Relaxed point defects in CdLa2O4 (Fd-3m)

Each is one defect in a periodic cell, named by the atoms that it adds and removes. Nearby atoms may have rearranged, and its site needn't be the most stable one. Unless it was free, the lattice is the bulk crystal's, which may come from another functional.

O in place of one La atom (Cd8La15O33, charge -2, atomic moments summing to 0.9 μB), loosely relaxed in r2SCAN:
56
Lattice="0 0 10.0544 0 -10.0544 0 10.0544 0 0" pbc="T T T"
O 7.417 -10.013 0.017
La 7.603 -7.543 0.048
O 0.007 -2.533 0.012
O 5.185 -7.656 0.202
O 2.363 -4.733 0.253
Cd 6.356 -3.659 0.944
Cd 1.332 -8.675 1.334
O 4.909 -5.111 1.851
O 7.301 -7.811 2.306
O 5.05 -9.84 2.392
O 0.265 -4.732 2.358
O 2.394 -2.393 2.393
O 7.575 -2.45 2.428
La 10.02 -2.39 2.449
La 7.438 -0.025 2.502
O 9.943 -10.037 2.561
La 5.082 -7.362 2.554
O 2.649 -7.278 2.654
La 2.708 -4.701 2.698
Cd 3.739 -1.072 3.741
Cd 9.662 -5.739 4.218
La 7.314 -2.702 4.837
O 9.839 -2.351 4.832
O 1.871 -5.097 4.899
O 7.606 -0.201 4.906
La 9.994 -10.009 4.991
O 2.384 -9.84 5.041
O 4.977 -2.395 5.008
La 2.55 -7.349 5.096
O 7.892 -4.902 5.098
O 5.159 -7.93 5.207
O 0.2 -7.644 5.213
O 5.189 -6.564 5.202
Cd 0.947 -3.659 6.35
Cd 6.607 -9.264 6.602
O 2.313 -7.826 7.315
La 7.369 -5.235 7.332
La 4.849 -2.726 7.334
O 7.323 -2.692 7.308
O 0.03 -10.028 7.415
La 2.528 -0.041 7.408
La 0.06 -7.575 7.633
O 2.435 -2.465 7.584
O 4.924 -0.211 7.612
O 7.66 -7.635 7.651
O 9.872 -5.166 7.655
O 5.129 -4.933 7.88
Cd 8.669 -1.354 8.668
Cd 4.214 -5.745 9.646
O 4.829 -2.362 9.839
O 2.56 -10.033 9.929
O 7.661 -5.154 9.852
La 4.992 -10.019 10
O 10.023 -7.407 10.043
La 10.049 -4.967 10.045
La 2.432 -2.38 10.019

O in place of one La atom (Cd8La15O33, charge -4, atomic moments summing to 0.9 μB), loosely relaxed in r2SCAN:
56
Lattice="0 0 10.0544 0 -10.0544 0 10.0544 0 0" pbc="T T T"
La 5.008 -10.041 0
O 7.459 -10.037 0.009
La 0.022 -5.056 0.022
O 0.034 -2.603 0.024
La 2.49 -2.488 0.024
O 5.206 -7.701 0.173
O 2.357 -4.839 0.221
Cd 6.388 -3.671 0.963
Cd 1.353 -8.693 1.356
O 4.904 -5.11 1.721
O 5.192 -9.864 2.346
O 7.437 -7.785 2.273
O 2.302 -2.626 2.319
O 0.212 -4.846 2.353
O 7.591 -2.467 2.429
La 0.006 -2.499 2.487
La 7.563 -0.01 2.463
O 9.998 -0.056 2.557
O 2.636 -7.395 2.657
La 5.193 -7.338 2.697
La 2.736 -4.859 2.764
Cd 9.628 -5.809 4.24
Cd 4.212 -0.425 4.219
O 4.498 -5.784 4.358
O 4.899 -8.311 4.942
O 1.683 -5.116 4.936
La 7.361 -2.682 4.858
O 9.842 -2.367 4.881
O 7.664 -0.198 4.873
La 0.011 -10.027 4.989
O 7.873 -4.914 5.117
O 5.101 -2.192 5.099
O 2.351 -9.836 5.203
O 0.192 -7.699 5.214
La 2.71 -7.295 5.197
Cd 6.388 -9.08 6.38
Cd 0.954 -3.65 6.4
O 7.347 -2.7 7.343
O 0.023 -10.03 7.444
O 2.286 -7.749 7.431
La 7.363 -5.184 7.359
La 4.853 -2.689 7.358
La 2.475 -10.04 7.564
O 7.587 -7.612 7.574
La 10.049 -7.569 7.559
O 2.433 -2.453 7.608
O 9.842 -5.167 7.681
O 4.884 -0.207 7.659
O 5.111 -4.93 7.865
Cd 8.705 -1.365 8.69
Cd 4.224 -5.817 9.627
O 7.672 -5.18 9.849
O 4.887 -2.38 9.841
La 7.568 -7.58 10.043
O 9.999 -7.485 10.002
O 2.574 -0.05 10

O in place of one Cd atom (Cd7La16O33, charge +2), loosely relaxed in r2SCAN:
56
Lattice="0 0 10.0544 0 -10.0544 0 10.0544 0 0" pbc="T T T"
O 5.239 -7.657 0.012
La 5.099 -0.095 0.029
O 7.636 -5.236 0.131
O 2.465 -5.235 0.299
O 7.59 -0.108 0.289
Cd 6.376 -3.707 1.337
O 0.773 -8.677 2.031
La 0.075 -2.265 2.207
O 7.535 -7.669 2.34
La 5.292 -7.218 2.27
O 0.052 -4.727 2.393
O 2.429 -2.664 2.378
O 5.025 -9.808 2.484
O 4.895 -4.991 2.649
O 7.756 -2.369 2.628
O 0.172 -9.714 2.695
O 1.726 -8.1 2.724
La 2.373 -4.911 2.731
La 7.255 -0.023 2.807
Cd 8.784 -6.228 3.614
Cd 3.727 -1.269 3.714
O 0.217 -7.649 4.825
O 5.055 -7.43 4.761
O 0.083 -2.394 4.768
O 5.247 -2.591 4.911
O 2.616 -5.265 5.015
La 7.832 -2.85 5.003
O 7.481 -5.119 5.137
La 5.043 -5.031 5.118
O 7.675 -0.174 5.062
La 2.808 -7.824 5.161
La 0.004 -0.111 5.294
O 2.442 -0.044 5.254
Cd 6.316 -8.719 6.297
Cd 1.344 -3.69 6.269
La 9.906 -7.056 7.062
La 4.993 -2.088 7.147
O 2.374 -7.626 7.387
O 7.379 -2.593 7.384
O 9.941 -9.872 7.549
O 7.545 -7.323 7.547
O 4.902 -4.81 7.51
O 9.833 -4.827 7.534
O 4.859 -9.903 7.637
O 2.61 -2.353 7.564
La 2.204 -9.966 7.986
La 7.173 -4.905 7.956
Cd 3.739 -6.396 8.804
Cd 8.715 -1.365 8.785
O 9.9 -7.198 9.324
O 5.196 -2.507 9.839
La 7.806 -7.864 9.876
La 2.906 -2.93 9.874
La 0.019 -5.037 10.029
O 0.204 -2.622 10.002
O 2.886 -0.6 9.977

O in place of one Cd atom (Cd7La16O33, charge -2), loosely relaxed in r2SCAN:
56
Lattice="0 0 10.0544 0 -10.0544 0 10.0544 0 0" pbc="T T T"
O 7.489 -9.853 0.124
O 4.988 -7.71 0.079
O 2.366 -4.988 0.086
O 0.093 -2.605 0.11
La 9.934 -5.028 0.173
La 5.112 -0.204 0.158
Cd 6.293 -3.766 1.221
O 9.962 -0.183 1.728
O 7.52 -7.52 2.318
O 2.471 -2.473 2.328
O 7.688 -2.331 2.404
O 5.231 -9.971 2.535
La 5.096 -7.491 2.502
O 0.119 -4.88 2.541
La 2.668 -4.856 2.507
La 7.727 -9.845 2.583
La 0.098 -2.435 2.6
O 2.855 -7.141 2.655
O 5.045 -5.056 2.691
O 0.032 -0.045 3.18
Cd 8.775 -6.274 3.764
Cd 3.721 -1.216 3.759
La 2.251 -7.693 4.711
La 7.246 -2.657 4.681
O 4.834 -7.6 4.942
O 2.497 -5.177 4.932
O 4.907 -2.722 5.044
O 9.813 -2.528 5
O 7.582 -0.187 4.982
O 2.331 -10.044 5.12
O 9.968 -7.719 5.099
O 7.336 -5.024 5.05
La 4.858 -5.284 5.253
La 9.873 -0.266 5.523
Cd 6.315 -8.797 6.247
Cd 1.264 -3.763 6.246
O 7.222 -2.719 7.02
O 2.5 -7.494 7.308
O 7.631 -7.388 7.435
La 2.788 -9.832 7.5
La 0.113 -7.325 7.489
O 5.097 -4.962 7.543
La 7.633 -4.89 7.459
La 5.006 -2.493 7.459
O 2.554 -2.361 7.457
O 0.257 -9.81 7.723
O 10.01 -4.947 7.677
O 5.137 -0.072 7.672
Cd 3.717 -6.301 8.853
Cd 9.338 -0.7 9.449
O 9.625 -7.191 9.672
O 2.915 -0.36 9.675
La 7.356 -7.494 9.79
La 2.442 -2.576 9.828
O 7.544 -5.05 9.92
O 4.948 -2.55 9.929

O in place of one Cd atom (Cd7La16O33, charge +1, atomic moments summing to 0.9 μB), loosely relaxed in r2SCAN:
56
Lattice="0 0 10.0544 0 -10.0544 0 10.0544 0 0" pbc="T T T"
La 9.992 -5.04 0.049
O 5.137 -7.664 0.051
O 7.557 -5.225 0.074
La 5.041 -0.079 0.081
O 2.42 -5.212 0.274
O 7.57 -0.101 0.257
Cd 6.343 -3.708 1.285
O 0.93 -8.723 1.918
La 5.298 -7.235 2.326
La 0.11 -2.243 2.261
O 7.531 -7.671 2.356
O 2.462 -2.659 2.379
O 5.058 -9.821 2.52
O 0.072 -4.722 2.455
O 0.296 -9.729 2.649
O 1.93 -8.139 2.562
O 7.75 -2.375 2.595
O 4.9 -4.991 2.655
La 2.412 -4.911 2.697
La 7.311 -0.025 2.733
Cd 8.817 -6.285 3.72
Cd 3.728 -1.258 3.786
O 4.982 -7.42 4.781
O 0.035 -2.364 4.771
O 0.149 -7.687 4.896
O 2.562 -5.251 5.002
La 7.772 -2.822 4.954
O 5.218 -2.604 4.966
O 7.617 -0.184 5.026
La 2.692 -7.783 5.069
O 7.423 -5.095 5.146
La 4.976 -5.02 5.148
O 2.411 -0.016 5.252
La 9.99 -0.037 5.269
Cd 6.293 -8.714 6.279
Cd 1.286 -3.683 6.278
La 10.008 -7.114 7.195
La 5.075 -2.141 7.258
O 2.398 -7.612 7.364
O 7.451 -2.588 7.377
O 10.01 -9.859 7.534
O 7.571 -7.351 7.52
O 4.955 -4.817 7.522
O 2.655 -2.378 7.516
O 9.874 -4.844 7.595
O 4.925 -9.926 7.664
La 7.277 -4.936 7.843
La 2.306 -9.993 7.853
Cd 3.737 -6.378 8.816
Cd 8.784 -1.344 8.802
O 9.81 -7.203 9.486
La 2.802 -2.897 9.833
O 5.141 -2.489 9.841
La 7.711 -7.842 9.854
O 2.862 -0.581 9.917
O 0.216 -2.612 10.051

O in place of one Cd atom (Cd7La16O33, charge -1, atomic moments summing to 0.9 μB), loosely relaxed in r2SCAN:
56
Lattice="0 0 10.0544 0 -10.0544 0 10.0544 0 0" pbc="T T T"
O 4.962 -7.71 0.078
O 2.388 -4.96 0.113
O 7.498 -9.842 0.165
La 9.997 -5.15 0.184
O 0.047 -2.586 0.204
La 5.096 -0.227 0.208
Cd 6.331 -3.781 1.161
O 0.126 -9.971 1.709
O 7.542 -7.524 2.321
O 2.387 -2.435 2.374
O 7.715 -2.279 2.381
La 5.123 -7.473 2.489
La 2.796 -4.791 2.516
O 5.268 -9.977 2.563
La 7.735 -9.809 2.58
O 2.875 -7.092 2.643
O 0.125 -4.935 2.556
La 0.041 -2.622 2.648
O 5.129 -5.046 2.683
O 0.196 -9.996 3.055
Cd 8.737 -6.284 3.789
Cd 3.667 -1.195 3.789
La 7.115 -2.651 4.638
La 2.224 -7.697 4.667
O 4.823 -7.636 4.93
O 2.507 -5.184 4.922
O 7.615 -0.201 4.942
O 9.933 -7.842 5.034
O 9.806 -2.56 4.986
O 7.348 -5.006 5.056
O 4.838 -2.724 5.055
O 2.301 -10.034 5.158
La 4.856 -5.352 5.339
La 9.879 -0.343 5.587
Cd 6.31 -8.833 6.212
Cd 1.302 -3.798 6.247
O 7.189 -2.675 6.985
O 2.463 -7.452 7.309
O 7.601 -7.38 7.39
La 0.064 -7.345 7.428
La 2.816 -9.761 7.526
La 7.678 -4.816 7.458
La 4.96 -2.485 7.477
O 2.508 -2.359 7.474
O 5.111 -4.956 7.578
O 10.035 -4.979 7.676
O 5.142 -0.072 7.668
O 0.234 -9.829 7.75
Cd 3.698 -6.285 8.881
Cd 9.275 -0.737 9.419
O 9.606 -7.259 9.629
La 7.301 -7.498 9.72
O 2.914 -0.356 9.686
La 2.379 -2.547 9.83
O 7.597 -5.061 9.902
O 4.928 -2.558 9.964

La in place of one Cd atom (Cd7La17O32, charge +1), loosely relaxed in r2SCAN:
56
Lattice="0 0 10.0544 0 -10.0544 0 10.0544 0 0" pbc="T T T"
O 7.509 -9.946 0.101
O 5.083 -7.65 0.101
O 2.41 -4.978 0.097
O 0.097 -2.563 0.099
La 1.263 -8.796 1.253
Cd 6.284 -3.77 1.253
O 5.086 -9.952 2.4
O 7.497 -7.65 2.402
O 0.1 -4.975 2.403
O 2.4 -2.553 2.405
La 5.074 -7.521 2.533
La 2.536 -4.969 2.527
La 10.024 -2.562 2.528
La 7.505 -0.022 2.535
O 2.623 -7.427 2.62
O 4.95 -5.104 2.601
O 7.618 -2.432 2.608
O 9.961 -0.1 2.617
Cd 8.793 -6.278 3.77
Cd 3.774 -1.258 3.775
O 4.95 -7.45 4.948
O 2.609 -5.099 4.944
O 9.967 -2.434 4.946
La 5.042 -5.027 5.028
La 7.532 -2.517 5.032
O 7.622 -0.086 4.951
O 2.411 -9.949 5.076
O 0.1 -7.649 5.074
La 2.534 -7.511 5.076
O 7.463 -4.945 5.107
O 5.106 -2.602 5.105
La 10.04 -0.026 5.073
Cd 6.285 -8.796 6.281
Cd 1.262 -3.769 6.281
O 0.102 -9.954 7.49
O 2.404 -7.647 7.488
La 10.03 -7.523 7.489
La 7.537 -5.016 7.534
O 5.109 -4.949 7.454
O 7.454 -2.596 7.45
La 5.028 -2.525 7.531
La 2.537 -0.015 7.497
O 7.621 -7.443 7.621
O 9.968 -5.105 7.613
O 2.605 -2.428 7.624
O 4.95 -0.091 7.613
Cd 3.781 -6.282 8.788
Cd 8.79 -1.264 8.786
O 9.958 -7.431 9.947
La 7.499 -7.512 10.029
O 7.625 -5.099 9.965
La 10.043 -4.978 10.025
La 2.528 -2.559 10.035
O 4.946 -2.434 9.962
O 2.629 -0.104 9.953
La 5.09 -0.025 10.025

Cd in place of one O atom (Cd9La16O31, charge +2), loosely relaxed in r2SCAN:
56
Lattice="0 0 10.0544 0 -10.0544 0 10.0544 0 0" pbc="T T T"
La 2.56 -2.586 0.033
O 0.098 -2.598 0.101
O 4.958 -2.26 0.061
O 2.392 -4.989 0.187
O 5.094 -7.479 0.301
Cd 0.84 -9.039 0.831
Cd 6.302 -3.792 1.236
La 7.269 -0.348 2.321
O 0.178 -4.983 2.398
O 9.689 -0.239 2.396
O 4.859 -9.831 2.462
O 7.72 -7.696 2.478
La 2.533 -5.128 2.541
O 2.509 -2.766 2.496
La 0.038 -2.583 2.565
Cd 2.718 -9.011 2.724
O 4.962 -5.093 2.656
O 7.645 -2.577 2.679
La 5.561 -7.37 2.766
Cd 8.93 -6.183 3.812
Cd 3.85 -1.48 3.837
La 9.952 -9.721 4.662
O 7.585 -0.043 4.8
O 2.464 -9.82 4.864
O 5.043 -7.312 5.044
O 2.657 -5.081 4.97
La 5.044 -4.737 5.044
O 0.072 -2.242 4.963
O 0.311 -7.47 5.09
O 7.493 -4.887 5.098
La 7.769 -2.426 5.209
O 5.257 -2.434 5.252
La 2.764 -7.357 5.564
Cd 6.284 -8.886 6.288
Cd 1.234 -3.788 6.306
O 10.038 -9.999 7.256
La 2.322 -0.35 7.261
La 10.023 -7.624 7.515
La 7.507 -5.141 7.509
O 5.097 -4.899 7.491
O 7.544 -2.671 7.542
O 7.615 -7.542 7.616
O 9.96 -5.158 7.588
O 2.679 -2.579 7.646
O 4.797 -0.044 7.592
O 2.481 -7.704 7.72
La 5.205 -2.431 7.764
Cd 8.814 -1.264 8.817
Cd 3.808 -6.187 8.934
O 2.391 -0.241 9.678
O 9.841 -7.441 9.845
La 4.659 -9.73 9.949
O 7.26 -10.002 10.042
La 7.507 -7.623 10.023
O 7.579 -5.161 9.963
La 10.001 -4.994 10.006

Cd in place of one O atom (Cd9La16O31, charge +4), loosely relaxed in r2SCAN:
56
Lattice="0 0 10.0544 0 -10.0544 0 10.0544 0 0" pbc="T T T"
O 7.357 -9.816 0.112
O 7.929 -5.058 0.134
O 4.929 -7.7 0.181
La 4.995 -0.205 0.195
Cd 0.373 -9.769 0.29
La 0.297 -5.762 0.348
O 2.537 -5.057 0.378
Cd 6.26 -3.737 1.248
O 2.093 -2.411 2.082
La 9.733 -2.764 2.237
O 7.427 -7.49 2.368
La 7.777 -9.818 2.517
La 5.185 -7.343 2.522
O 7.474 -2.208 2.509
Cd 2.42 -0.292 2.466
O 0.051 -0.19 2.546
O 4.692 -9.808 2.553
O 0.389 -5.087 2.58
O 5.117 -5.03 2.807
La 2.87 -4.358 2.789
Cd 8.882 -6.226 3.839
Cd 4.481 -0.771 4.527
O 9.972 -2.528 4.771
O 2.513 -9.828 4.873
O 4.918 -7.56 4.935
La 7.505 -2.53 4.913
O 7.645 -0.07 4.877
O 0.145 -7.715 4.974
O 2.813 -5.031 5.046
La 2.484 -7.334 5.114
La 0.142 -0.211 5.064
O 5.16 -2.689 5.205
O 7.69 -4.923 5.306
La 5.365 -5.318 5.408
Cd 1.285 -3.741 6.209
Cd 6.341 -8.853 6.316
La 9.831 -7.444 7.281
O 0.12 -9.833 7.414
O 2.38 -7.485 7.371
O 7.393 -2.394 7.375
O 2.538 -2.242 7.442
O 7.516 -7.32 7.486
La 2.6 -9.837 7.638
La 4.955 -2.551 7.579
O 5.31 -4.947 7.723
O 4.941 -0.08 7.657
O 0.166 -5.038 7.924
La 7.932 -4.559 7.881
Cd 8.541 -0.984 8.585
Cd 3.794 -6.227 8.896
La 2.167 -2.746 9.686
O 9.722 -7.815 9.763
La 7.218 -7.435 9.775
O 4.763 -2.531 10.009
O 9.971 -2.039 10.024
O 2.55 -0.23 9.992

Cd in place of one O atom (Cd9La16O31, charge +3, atomic moments summing to 0.6 μB), loosely relaxed in r2SCAN:
56
Lattice="0 0 10.0544 0 -10.0544 0 10.0544 0 0" pbc="T T T"
O 7.366 -9.955 0.081
O 4.965 -7.686 0.144
O 7.728 -5.136 0.072
La 4.942 -0.086 0.053
La 0.184 -5.414 0.189
O 2.531 -5.013 0.321
Cd 0.819 -9.112 0.812
Cd 6.239 -3.73 1.259
O 2.152 -2.303 2.154
La 9.747 -2.658 2.282
O 7.368 -7.537 2.378
La 7.483 -9.97 2.517
O 4.924 -9.851 2.55
La 5.123 -7.326 2.49
O 0.319 -5.013 2.536
O 9.839 -0.226 2.522
O 7.45 -2.343 2.621
Cd 2.574 -0.19 2.582
O 4.995 -5.017 2.745
La 2.733 -4.382 2.736
Cd 8.862 -6.239 3.793
Cd 4.605 -0.728 4.602
O 10.031 -2.455 4.81
O 2.549 -9.851 4.924
O 4.899 -7.499 4.901
La 0.048 -0.085 4.948
O 7.574 -0.071 4.922
O 0.14 -7.685 4.981
O 2.744 -5.019 4.994
La 2.49 -7.326 5.129
La 7.647 -2.548 5.059
O 7.619 -4.952 5.242
La 5.26 -5.155 5.263
O 5.261 -2.666 5.256
Cd 1.261 -3.73 6.236
Cd 6.326 -8.751 6.322
La 9.882 -7.529 7.348
O 0.085 -9.953 7.369
O 2.373 -7.54 7.377
O 2.628 -2.346 7.444
La 2.521 -9.976 7.483
O 7.539 -7.323 7.544
O 7.482 -2.48 7.471
O 5.237 -4.946 7.622
La 5.068 -2.537 7.643
O 4.929 -0.068 7.577
O 0.076 -5.136 7.73
La 7.787 -4.768 7.786
Cd 8.782 -1.177 8.78
Cd 3.787 -6.238 8.861
La 2.288 -2.66 9.743
O 9.769 -7.632 9.78
O 2.522 -0.231 9.832
La 7.34 -7.531 9.884
O 10.004 -2.735 10.004
O 4.813 -2.456 10.031

Cd in place of one La atom (Cd9La15O32, charge -1), loosely relaxed in r2SCAN:
56
Lattice="0 0 10.0544 0 -10.0544 0 10.0544 0 0" pbc="T T T"
La 7.53 -7.549 0.002
La 0.005 -5.012 0.001
La 2.499 -2.505 0.001
O 7.451 -9.987 0.067
O 5.122 -7.624 0.132
O 2.436 -4.92 0.119
O 0.067 -2.597 0.067
Cd 6.277 -3.782 1.204
Cd 1.304 -8.744 1.3
O 5.133 -9.924 2.429
O 7.527 -7.634 2.42
O 0.128 -4.924 2.43
O 2.42 -2.529 2.421
La 10.053 -2.514 2.504
O 7.628 -2.424 2.527
La 7.549 -0.001 2.503
La 5.117 -7.444 2.615
O 4.999 -5.058 2.589
La 2.615 -4.942 2.595
O 9.986 -0.071 2.602
O 2.663 -7.392 2.655
Cd 8.843 -6.275 3.776
Cd 3.772 -1.211 3.779
La 7.435 -2.613 4.937
O 9.927 -2.43 4.915
O 7.618 -0.132 4.918
O 4.989 -7.444 4.997
O 2.597 -5.054 4.986
Cd 5.004 -5.031 5.034
La 10.049 0 5.029
O 2.429 -9.921 5.124
O 0.122 -7.628 5.13
La 2.597 -7.44 5.103
O 7.456 -4.994 5.053
O 5.054 -2.606 5.054
Cd 6.276 -8.843 6.277
Cd 1.202 -3.774 6.274
O 0.072 -9.99 7.448
La 7.444 -5.117 7.431
O 5.057 -4.994 7.447
O 7.387 -2.665 7.387
La 4.937 -2.612 7.442
La 2.513 -10.051 7.535
La 0.005 -7.557 7.541
O 2.423 -7.633 7.513
O 7.634 -7.527 7.633
O 9.929 -5.139 7.622
O 2.525 -2.42 7.633
O 4.924 -0.124 7.62
Cd 8.739 -1.308 8.741
Cd 3.776 -6.274 8.844
O 7.628 -5.137 9.918
O 4.917 -2.421 9.917
O 9.976 -7.442 9.982
O 2.599 -0.069 9.98
La 5.028 -10.049 10.053
